Relaxed point defects in Mo3N2 (R-3m)

Each is one defect in a periodic cell, named by the atoms that it adds and removes. Nearby atoms may have rearranged, and its site needn't be the most stable one. Unless it was free, the lattice is the bulk crystal's, which may come from another functional.

Fe in place of one Mo atom (FeMo47N32), relaxed in PBEsol:
80
Lattice="5.6716 -3.2745 -7.9029 0 6.549 -7.9029 5.6716 3.2745 7.9029" pbc="T T T"
Mo 5.675 3.276 -15.773
Fe 5.675 3.276 -13.095
Mo 5.675 1.647 -10.74
Mo 4.264 4.091 -10.74
Mo 7.085 4.091 -10.74
N 4.264 0.828 -9.356
N 7.086 0.828 -9.356
N 2.849 3.279 -9.356
N 8.501 3.279 -9.356
N 4.26 5.722 -9.356
N 7.09 5.722 -9.356
N 5.675 -1.634 -9.348
N 5.675 3.276 -9.324
N 1.422 5.732 -9.348
N 9.927 5.731 -9.347
Mo 4.269 -0.817 -7.893
Mo 7.081 -0.818 -7.893
Mo 2.847 1.644 -7.9
Mo 5.674 1.647 -7.918
Mo 8.503 1.644 -7.9
Mo 1.427 4.106 -7.893
Mo 4.264 4.091 -7.918
Mo 7.086 4.091 -7.919
Mo 9.923 4.105 -7.893
Mo 2.832 6.541 -7.893
Mo 5.675 6.542 -7.9
Mo 8.516 6.54 -7.893
N 5.675 -0.013 -6.458
N 4.259 2.459 -6.454
N 7.091 2.459 -6.455
N 2.826 4.921 -6.458
N 5.675 4.911 -6.455
N 8.523 4.921 -6.458
Mo 4.269 -0.853 -5.097
Mo 7.081 -0.853 -5.097
Mo 2.84 1.639 -5.107
Mo 5.675 1.633 -5.116
Mo 8.51 1.64 -5.107
Mo 1.396 4.123 -5.097
Mo 4.252 4.098 -5.116
Mo 7.097 4.098 -5.117
Mo 9.954 4.123 -5.097
Mo 5.675 6.55 -5.107
Mo 2.802 6.559 -5.097
Mo 8.548 6.558 -5.097
Mo 2.839 0.003 -2.792
Mo 5.675 0.01 -2.794
Mo 8.51 0.003 -2.792
Mo 1.422 2.457 -2.792
Mo 4.259 2.459 -2.787
Mo 7.09 2.459 -2.787
Mo 9.927 2.457 -2.792
Mo 2.847 4.909 -2.794
Mo 5.675 4.911 -2.787
Mo 8.503 4.909 -2.794
Mo 4.258 7.368 -2.792
Mo 7.092 7.368 -2.792
N 2.838 1.638 -1.443
N 5.675 1.642 -1.429
N 8.512 1.638 -1.443
N 4.26 4.093 -1.429
N 7.09 4.093 -1.429
N 5.675 6.552 -1.443
Mo 4.253 2.456 0.004
Mo 7.096 2.456 0.004
Mo 5.675 4.917 0.004
N 1.394 0.805 1.458
N 4.247 0.809 1.455
N 7.103 0.809 1.455
N 9.956 0.805 1.457
N 2.824 3.273 1.455
N 5.675 3.276 1.45
N 8.525 3.273 1.455
N 4.252 5.746 1.455
N 7.097 5.747 1.455
N 5.675 8.22 1.457
Mo 4.254 2.456 2.794
Mo 7.096 2.456 2.794
Mo 5.675 4.917 2.794
Mo 5.675 3.276 5.118

Fe in place of one N atom (FeMo48N31), relaxed in PBEsol:
80
Lattice="5.6716 -3.2745 -7.9029 0 6.549 -7.9029 5.6716 3.2745 7.9029" pbc="T T T"
Mo 5.672 3.275 -13.027
Mo 5.672 1.582 -10.745
Mo 4.206 4.121 -10.745
Mo 7.137 4.121 -10.745
N 4.249 0.795 -9.365
N 7.095 0.795 -9.365
N 2.813 3.282 -9.365
N 8.531 3.282 -9.365
N 4.236 5.747 -9.365
N 7.108 5.747 -9.365
N 5.672 -1.645 -9.345
N 1.411 5.734 -9.345
N 9.932 5.734 -9.345
Fe 5.672 3.275 -9.092
Mo 5.672 1.444 -7.892
Mo 4.086 4.19 -7.892
Mo 7.257 4.19 -7.892
N 4.227 2.441 -6.483
N 7.116 2.441 -6.483
N 5.672 4.942 -6.483
N 5.672 -0.071 -6.391
N 2.774 4.948 -6.391
N 8.569 4.948 -6.391
Mo 4.245 -0.823 -5.1
Mo 7.098 -0.823 -5.1
Mo 2.833 1.636 -5.121
Mo 5.672 1.645 -5.14
Mo 8.51 1.636 -5.121
Mo 1.41 4.088 -5.1
Mo 4.26 4.089 -5.14
Mo 7.083 4.089 -5.14
Mo 9.934 4.088 -5.1
Mo 2.836 6.559 -5.1
Mo 5.672 6.552 -5.121
Mo 8.507 6.559 -5.1
Mo 2.816 0.015 -2.793
Mo 5.672 0.003 -2.792
Mo 8.527 0.015 -2.793
Mo 1.421 2.431 -2.793
Mo 9.922 2.431 -2.793
Mo 4.256 2.457 -2.805
Mo 7.088 2.457 -2.805
Mo 2.838 4.91 -2.792
Mo 5.672 4.91 -2.805
Mo 8.505 4.91 -2.792
Mo 4.276 7.377 -2.793
Mo 7.067 7.377 -2.793
N 5.672 1.644 -1.455
N 4.26 4.09 -1.455
N 7.083 4.09 -1.455
N 2.845 1.643 -1.439
N 8.498 1.643 -1.439
N 5.672 6.538 -1.439
Mo 0 0 0.001
Mo 2.83 0.016 0.006
Mo 5.672 0.012 -0.01
Mo 8.513 0.016 0.006
Mo 1.429 2.443 0.006
Mo 9.914 2.443 0.006
Mo 4.26 2.46 -0.006
Mo 7.083 2.46 -0.006
Mo 2.846 4.906 -0.01
Mo 5.672 4.904 -0.006
Mo 8.497 4.906 -0.01
Mo 4.271 7.365 0.006
Mo 7.072 7.365 0.006
N 4.251 0.822 1.44
N 7.092 0.822 1.44
N 2.837 3.271 1.44
N 5.672 3.275 1.431
N 8.506 3.271 1.44
N 4.258 5.731 1.44
N 7.086 5.731 1.44
N 1.425 0.823 1.451
N 9.918 0.823 1.451
N 5.672 8.178 1.451
Mo 4.259 2.459 2.786
Mo 7.084 2.459 2.786
Mo 5.672 4.906 2.786
Mo 5.672 3.275 5.111
